Relaxed structures: ZnTe/MgTe on MgSe0.3125Te0.6875(001)

Each layer is strained to the substrate's lattice, and an alloy is one quasirandom cell.

A superlattice of the two layers (Mg6Te12Zn6), relaxed in r2SCAN:
24
Lattice="4.4477 0 0 0 4.4477 0 0 0 37.5006" pbc="T T T"
Zn 0 0 0.65
Te 2.224 0 2.121
Zn 2.224 2.224 3.593
Te 0 2.224 5.066
Zn 0 0 6.539
Te 2.224 0 8.008
Zn 2.224 2.224 9.476
Te 0 2.224 10.943
Zn 0 0 12.41
Te 2.224 0 13.877
Zn 2.224 2.224 15.347
Te 0 2.224 16.817
Mg 0 0 18.474
Te 2.224 0 20.124
Mg 2.224 2.224 21.776
Te 0 2.224 23.429
Mg 0 0 25.082
Te 2.224 0 26.737
Mg 2.224 2.224 28.393
Te 0 2.224 30.049
Mg 0 0 31.706
Te 2.224 0 33.363
Mg 2.224 2.224 35.021
Te 0 2.224 36.68
